Relaxed structures from a DFT study of these cases:
- solid Fe(C5Me5)2; molecular crystal, 2 formula units per primitive cell
- gaseous Fe(C5Me5)2; 2 formula units per primitive cell

They can include metastable forms, forms that only their symmetry keeps from distorting, and reference structures, such as a clean host or a free molecule. Many lattices were held, and may come from another functional.

The crystal (FeC20H30), relaxed in rev-vdW-DF2 with the lattice free:
{"group": "Cmce", "cell": {"a": 15.032, "b": 11.367, "c": 9.892}, "sites": [["C", "8f", 0, 0.1758, 0.5426], ["C", "8f", 0, 0.225, 0.9431], ["C", "16g", 0.0479, 0.0287, 0.6905], ["C", "16g", 0.0775, 0.1196, 0.5995], ["C", "16g", 0.1067, 0.0481, 0.2254], ["C", "16g", 0.172, 0.1531, 0.5733], ["Fe", "4b", 0, 0, 0.5], ["H", "8f", 0, 0.1383, 0.9937], ["H", "16g", 0.0589, 0.2274, 0.877], ["H", "16g", 0.0757, 0.134, 0.2049], ["H", "16g", 0.1214, 0.0068, 0.1264], ["H", "16g", 0.171, 0.0644, 0.2756], ["H", "16g", 0.18, 0.193, 0.4726], ["H", "16g", 0.1957, 0.2185, 0.6481], ["H", "16g", 0.2172, 0.0769, 0.5795]]}

A free molecule (20 C, 1 Fe and 30 H atoms), relaxed in rev-vdW-DF2:
51
pbc="F F F"
H 1.317 -1.459 -2.888
H 0.402 -2.98 -2.822
H -0.442 -1.451 -3.147
H 2.937 -1.368 -1.308
H 3.235 -1.243 0.44
H 2.98 -2.834 -0.307
H -3.236 -1.214 -0.513
H -2.79 -2.807 -1.156
H -2.447 -1.343 -2.1
H 1.381 -2.571 2.913
H 2.231 -1.078 2.463
H 0.657 -0.993 3.285
H -2.855 -1.055 1.715
H -1.584 -0.983 2.955
H -2.185 -2.555 2.388
H -1.381 2.571 -2.913
H -0.657 0.993 -3.285
H -2.231 1.078 -2.463
H 2.855 1.055 -1.715
H 2.185 2.555 -2.388
H 1.584 0.983 -2.955
H -2.937 1.368 1.308
H -2.98 2.834 0.307
H -3.235 1.243 -0.44
H 3.236 1.214 0.513
H 2.79 2.807 1.156
H 2.447 1.343 2.1
H -1.317 1.459 2.888
H -0.402 2.98 2.822
H 0.442 1.451 3.147
C 0.368 -1.907 -2.557
C 2.654 -1.778 -0.327
C -2.463 -1.754 -1.08
C 1.236 -1.545 2.529
C -1.926 -1.53 2.064
C -1.236 1.545 -2.529
C 1.926 1.53 -2.064
C -2.654 1.778 0.327
C 2.463 1.754 1.08
C -0.368 1.907 2.557
C 0.152 -1.724 -1.088
C 1.182 -1.666 -0.083
C -1.123 -1.655 -0.423
C 0.544 -1.561 1.203
C -0.881 -1.554 0.993
C -0.544 1.561 -1.203
C 0.881 1.554 -0.993
C -1.182 1.666 0.083
C 1.123 1.655 0.423
C -0.152 1.724 1.088
Fe 0 0 0

A free molecule (20 C, 1 Fe and 30 H atoms), relaxed in rev-vdW-DF2:
51
pbc="F F F"
H 3.018 -1.23 -1.297
H 2.924 -0.431 -2.88
H 3.167 0.536 -1.41
H 1.533 -2.944 -1.132
H -0.194 -3.344 -1.038
H 0.583 -3.134 -2.622
H 0.355 3.171 -1.456
H 1.069 2.635 -2.991
H 1.99 2.48 -1.48
H -2.719 -1.738 -2.573
H -2.289 -2.459 -1.007
H -3.207 -0.941 -1.062
H -1.857 2.659 -1.335
H -3.017 1.32 -1.207
H -2.419 1.827 -2.801
H 1.294 2.972 2.555
H 2.091 2.631 1.005
H 0.455 3.322 1.029
H 3.118 -1.079 1.188
H 3.149 -0.095 2.666
H 3.267 0.686 1.075
H -2.916 1.471 1.278
H -2.194 2.164 2.746
H -1.757 2.809 1.15
H 1.633 -2.794 1.352
H 0.808 -2.798 2.925
H -0.094 -3.194 1.446
H -3.107 -0.79 1.423
H -2.495 -1.402 2.974
H -2.188 -2.309 1.478
C 2.636 -0.339 -1.817
C 0.55 -2.747 -1.587
C 0.983 2.394 -1.916
C -2.393 -1.504 -1.543
C -2.125 1.674 -1.746
C 1.123 2.603 1.528
C 2.776 -0.13 1.626
C -1.986 1.883 1.697
C 0.689 -2.538 1.857
C -2.253 -1.295 1.901
C 1.154 -0.205 -1.675
C 0.213 -1.29 -1.572
C 0.409 1.027 -1.72
C -1.113 -0.73 -1.552
C -0.993 0.703 -1.644
C 0.541 1.225 1.545
C 1.286 -0.007 1.589
C -0.86 0.901 1.621
C 0.345 -1.092 1.693
C -0.981 -0.532 1.713
Fe 0 0 0
